Relaxed structures: Pbcn Mo2C(101) on F-43m AlSb(110)

3 cells of Mo2C(101) on 5 of AlSb(110), with [010] along [001]; the film is strained by +3.4% and +2.0% in the plane and −1.9% along its normal. The learned potential PET-MAD placed the film on the substrate, for up to three pairs of terminations. DFT then relaxed up to 6 Å on each side of the interface, with the rest of the substrate held and the rest of the film rigid, and the same atoms of each slab alone.

The interface (55 Al, 42 C, 84 Mo and 55 Sb atoms), relaxed in r2SCAN+rVV10:
236
Lattice="0 6.1652 0 -21.7972 0 0 0 0 48" pbc="T T F"
Sb -19.622 1.735 6.61
Sb -15.262 1.735 6.61
Sb -10.903 1.735 6.61
Sb -6.543 1.735 6.61
Sb -2.184 1.735 6.61
Al -17.445 0.486 7.42
Al -13.085 0.486 7.42
Al -8.726 0.486 7.42
Al -4.366 0.486 7.42
Al -0.007 0.486 7.42
Al -19.615 3.056 8.938
Al -15.256 3.056 8.938
Al -10.896 3.056 8.938
Al -6.537 3.056 8.938
Al -2.177 3.056 8.938
Sb -17.436 4.606 9.076
Sb -13.076 4.606 9.076
Sb -8.717 4.606 9.076
Sb -4.357 4.606 9.076
Sb 0.002 4.606 9.076
Al -17.439 0.02 11.236
Al -13.079 0.02 11.236
Al -8.72 0.02 11.236
Al -4.36 0.02 11.236
Al -0.001 0.02 11.236
Sb -19.616 1.57 11.191
Sb -15.257 1.57 11.191
Sb -10.897 1.57 11.191
Sb -6.538 1.57 11.191
Sb -2.178 1.57 11.191
Al -19.617 3.083 13.393
Al -15.258 3.083 13.393
Al -10.899 3.083 13.393
Al -6.539 3.083 13.393
Al -2.18 3.083 13.393
Sb -17.438 4.624 13.393
Sb -13.078 4.624 13.393
Sb -8.719 4.624 13.393
Sb -4.359 4.624 13.393
Sb 0 4.624 13.393
Al -17.438 0 15.573
Al -13.078 0 15.573
Al -8.719 0 15.573
Al -4.359 0 15.573
Al 0 0 15.573
Sb -19.617 1.541 15.573
Sb -15.258 1.541 15.573
Sb -10.899 1.541 15.573
Sb -6.539 1.541 15.573
Sb -2.18 1.541 15.573
Al -19.617 3.083 17.753
Al -15.258 3.083 17.753
Al -10.899 3.083 17.753
Al -6.539 3.083 17.753
Al -2.18 3.083 17.753
Sb -17.438 4.624 17.753
Sb -13.078 4.624 17.753
Sb -8.719 4.624 17.753
Sb -4.359 4.624 17.753
Sb 0 4.624 17.753
Al -17.438 0 19.932
Al -13.078 0 19.932
Al -8.719 0 19.932
Al -4.359 0 19.932
Al 0 0 19.932
Sb -19.617 1.541 19.932
Sb -15.258 1.541 19.932
Sb -10.899 1.541 19.932
Sb -6.539 1.541 19.932
Sb -2.18 1.541 19.932
Al -19.617 3.083 22.112
Al -15.258 3.083 22.112
Al -10.899 3.083 22.112
Al -6.539 3.083 22.112
Al -2.18 3.083 22.112
Sb -17.438 4.624 22.112
Sb -13.078 4.624 22.112
Sb -8.719 4.624 22.112
Sb -4.359 4.624 22.112
Sb 0 4.624 22.112
Sb -15.276 1.487 24.198
Sb -10.887 1.529 24.245
Al -21.756 0.041 24.261
Al -13.062 0.037 24.257
Al -8.691 0.011 24.274
Sb -2.2 1.5 24.273
Sb -19.587 1.551 24.274
Al -17.468 6.147 24.268
Sb -6.5 1.55 24.355
Al -4.369 6.078 24.449
Al -15.239 3.217 26.163
Al -2.203 3.235 26.28
Al -11.012 3.091 26.384
Sb -8.742 4.513 26.356
Sb -21.731 4.642 26.392
Sb -17.471 4.605 26.432
Al -19.648 3.009 26.492
Al -6.442 3.122 26.547
Sb -13.104 4.732 26.455
Sb -4.333 4.733 26.889
Sb -15.148 1.822 28.381
Al -9.276 6.07 28.387
Al -17.29 0.076 28.535
Sb -11.32 1.569 28.532
Sb -19.497 1.49 28.731
Sb -2.002 2.111 28.659
Sb -6.641 1.538 28.801
Al -21.184 5.449 28.875
Al -13.337 5.659 28.985
Al -3.895 0.523 29.834
Mo -3.89 3.895 30.03
C -16.839 5.123 30.107
C -9.517 5.112 30.118
C -13.192 3.736 30.197
Mo -18.459 3.844 30.204
Mo -11.119 3.791 30.231
C -5.944 3.808 30.18
C -20.584 3.905 30.167
C -2.414 5.279 30.169
Mo -15.232 3.717 30.495
Mo -7.955 3.706 30.499
Mo -15.4 0.4 30.63
Mo -1.008 0.489 30.635
Mo -0.864 3.872 30.568
Mo -8.179 0.463 30.728
Mo -20.387 2.26 31.583
Mo -5.817 2.275 31.649
Mo -13.148 5.399 31.644
Mo -5.881 5.396 31.586
Mo -20.427 5.467 31.642
Mo -13.095 2.246 31.745
C -4.363 0.736 31.845
C -18.907 0.746 31.889
C -11.64 0.717 31.904
C -15.296 2.192 31.858
C -8.001 2.245 31.894
C -0.746 2.225 31.883
Mo -10.19 2.247 32.093
Mo -17.461 2.26 32.104
Mo -2.904 2.288 32.114
Mo -17.485 5.365 32.155
Mo -10.203 5.372 32.163
Mo -2.926 5.356 32.265
Mo -15.075 0.695 33.317
Mo -7.78 0.717 33.344
Mo -0.538 0.709 33.315
Mo -15.107 3.728 33.384
Mo -7.823 3.743 33.37
Mo -0.567 3.733 33.393
C -2.703 3.735 33.626
C -17.251 3.756 33.574
C -9.973 3.751 33.577
C -20.88 5.308 33.609
C -13.622 5.282 33.628
C -6.342 5.311 33.602
Mo -19.391 0.654 33.945
Mo -4.856 0.669 33.902
Mo -19.373 3.747 33.858
Mo -12.107 3.725 33.852
Mo -4.854 3.768 33.868
Mo -12.122 0.625 33.962
Mo -17.081 5.343 35.017
Mo -9.814 5.337 35.018
Mo -2.528 5.338 35.033
Mo -2.588 2.236 35.1
Mo -17.113 2.254 35.092
Mo -9.845 2.252 35.092
C -15.611 0.698 35.34
C -8.345 0.698 35.34
C -1.08 0.698 35.34
C -19.249 2.257 35.338
C -11.983 2.257 35.338
C -4.718 2.257 35.338
Mo -21.378 2.252 35.582
Mo -14.112 2.252 35.582
Mo -6.846 2.252 35.582
Mo -21.401 5.34 35.635
Mo -14.135 5.34 35.635
Mo -6.869 5.34 35.635
Mo -19.062 0.687 36.747
Mo -11.796 0.687 36.747
Mo -4.531 0.687 36.747
Mo -19.112 3.785 36.773
Mo -11.846 3.785 36.773
Mo -4.581 3.785 36.773
C -21.254 3.76 37.037
C -13.988 3.76 37.037
C -6.723 3.76 37.037
C -17.592 5.316 37.013
C -10.326 5.316 37.013
C -3.061 5.316 37.013
Mo -16.116 3.762 37.337
Mo -8.85 3.762 37.337
Mo -1.584 3.762 37.337
Mo -16.158 0.698 37.366
Mo -8.893 0.698 37.366
Mo -1.627 0.698 37.366
Mo -21.101 5.339 38.452
Mo -13.835 5.339 38.452
Mo -6.569 5.339 38.452
Mo -21.113 2.347 38.589
Mo -13.848 2.347 38.589
Mo -6.582 2.347 38.589
C -19.632 0.767 38.725
C -12.367 0.767 38.725
C -5.101 0.767 38.725
C -15.999 2.236 38.855
C -8.733 2.236 38.855
C -1.468 2.236 38.855
Mo -18.153 5.329 39
Mo -10.888 5.329 39
Mo -3.622 5.329 39
Mo -18.127 2.319 39.126
Mo -10.861 2.319 39.126
Mo -3.595 2.319 39.126
Mo -15.782 0.517 40.092
Mo -8.516 0.517 40.092
Mo -1.25 0.517 40.092
Mo -15.865 3.92 40.094
Mo -8.599 3.92 40.094
Mo -1.333 3.92 40.094
Mo -20.089 3.814 40.495
Mo -12.824 3.814 40.495
Mo -5.558 3.814 40.495
C -17.927 3.775 40.648
C -10.661 3.775 40.648
C -3.395 3.775 40.648
Mo -20.078 0.549 40.651
Mo -12.813 0.549 40.651
Mo -5.547 0.549 40.651
C -21.573 5.285 40.662
C -14.308 5.285 40.662
C -7.042 5.285 40.662
Mo -17.842 5.63 41.436
Mo -10.576 5.63 41.436
Mo -3.31 5.63 41.436

The strained slab of Pbcn Mo2C(101) alone (42 C and 84 Mo atoms), relaxed in r2SCAN+rVV10:
126
Lattice="0 6.1652 0 -21.7972 0 0 0 0 25.6" pbc="T T F"
C -16.743 5.106 7.113
C -9.477 5.106 7.113
C -2.211 5.106 7.113
C -20.438 3.709 7.357
C -13.172 3.709 7.357
C -5.907 3.709 7.357
Mo -18.336 3.807 7.415
Mo -11.07 3.807 7.415
Mo -3.805 3.807 7.415
Mo -15.215 3.775 7.658
Mo -7.95 3.775 7.658
Mo -0.684 3.775 7.658
Mo -15.539 0.446 7.77
Mo -8.273 0.446 7.77
Mo -1.007 0.446 7.77
Mo -20.445 5.401 8.663
Mo -13.179 5.401 8.663
Mo -5.914 5.401 8.663
Mo -20.413 2.206 8.783
Mo -13.147 2.207 8.783
Mo -5.882 2.207 8.783
C -18.946 0.713 8.879
C -11.68 0.713 8.879
C -4.414 0.713 8.879
C -15.304 2.219 8.924
C -8.038 2.219 8.924
C -0.772 2.219 8.924
Mo -17.511 5.378 9.133
Mo -10.245 5.378 9.133
Mo -2.979 5.378 9.133
Mo -17.457 2.192 9.155
Mo -10.191 2.192 9.155
Mo -2.925 2.192 9.155
Mo -15.066 0.694 10.359
Mo -7.8 0.694 10.359
Mo -0.534 0.694 10.359
Mo -15.142 3.737 10.432
Mo -7.876 3.737 10.432
Mo -0.611 3.736 10.432
C -17.266 3.75 10.639
C -10.001 3.75 10.639
C -2.735 3.75 10.639
C -20.89 5.283 10.649
C -13.625 5.283 10.649
C -6.359 5.283 10.649
Mo -19.371 3.754 10.916
Mo -12.105 3.754 10.916
Mo -4.84 3.754 10.916
Mo -19.405 0.632 10.989
Mo -12.139 0.632 10.989
Mo -4.873 0.632 10.989
Mo -17.098 5.346 12.056
Mo -9.833 5.346 12.056
Mo -2.567 5.346 12.056
Mo -17.119 2.245 12.151
Mo -9.853 2.245 12.151
Mo -2.587 2.245 12.151
C -15.611 0.693 12.38
C -8.345 0.693 12.38
C -1.079 0.693 12.38
C -19.249 2.251 12.378
C -11.983 2.251 12.378
C -4.718 2.251 12.378
Mo -21.378 2.247 12.623
Mo -14.112 2.247 12.623
Mo -6.846 2.247 12.623
Mo -21.401 5.334 12.676
Mo -14.135 5.334 12.676
Mo -6.869 5.334 12.676
Mo -19.062 0.682 13.788
Mo -11.796 0.682 13.788
Mo -4.53 0.682 13.788
Mo -19.112 3.779 13.813
Mo -11.846 3.779 13.813
Mo -4.58 3.779 13.813
C -21.254 3.754 14.078
C -13.988 3.754 14.078
C -6.722 3.754 14.078
C -17.592 5.31 14.053
C -10.326 5.31 14.053
C -3.061 5.31 14.053
Mo -16.158 0.693 14.407
Mo -8.892 0.693 14.407
Mo -1.627 0.693 14.407
Mo -16.116 3.757 14.377
Mo -8.85 3.757 14.377
Mo -1.584 3.757 14.377
Mo -21.101 5.333 15.492
Mo -13.835 5.333 15.492
Mo -6.569 5.333 15.492
Mo -21.113 2.342 15.629
Mo -13.848 2.342 15.629
Mo -6.582 2.342 15.629
C -19.632 0.762 15.765
C -12.367 0.762 15.765
C -5.101 0.762 15.765
C -15.999 2.231 15.896
C -8.733 2.231 15.896
C -1.467 2.231 15.896
Mo -18.153 5.323 16.041
Mo -10.888 5.323 16.041
Mo -3.622 5.323 16.041
Mo -18.127 2.314 16.166
Mo -10.861 2.314 16.166
Mo -3.595 2.314 16.166
Mo -15.782 0.512 17.132
Mo -8.516 0.512 17.132
Mo -1.25 0.512 17.132
Mo -15.865 3.915 17.135
Mo -8.599 3.915 17.135
Mo -1.333 3.915 17.135
Mo -20.089 3.809 17.536
Mo -12.823 3.809 17.536
Mo -5.558 3.809 17.536
Mo -20.078 0.544 17.692
Mo -12.812 0.544 17.692
Mo -5.547 0.544 17.692
C -17.926 3.769 17.688
C -10.661 3.769 17.688
C -3.395 3.769 17.688
C -21.573 5.28 17.703
C -14.308 5.28 17.703
C -7.042 5.28 17.703
Mo -17.842 5.625 18.477
Mo -10.576 5.625 18.477
Mo -3.31 5.625 18.477
